Relaxed structures: bilayer V2NiSe4

The layers stand free in vacuum.

One layer alone (1 Ni, 4 Se and 2 V atoms), relaxed in r2SCAN+rVV10:
7
Lattice="3.6745 -0.0168 0 -1.8605 3.2124 0 0 0 34.56" pbc="T T F"
Se 0.075 2.188 18.792
V 0.096 0.056 20.063
Se 1.923 1.114 21.734
Ni 0.088 0.051 23.094
Se 0.068 2.184 24.454
V 0.08 0.047 26.125
Se 1.916 1.11 27.397
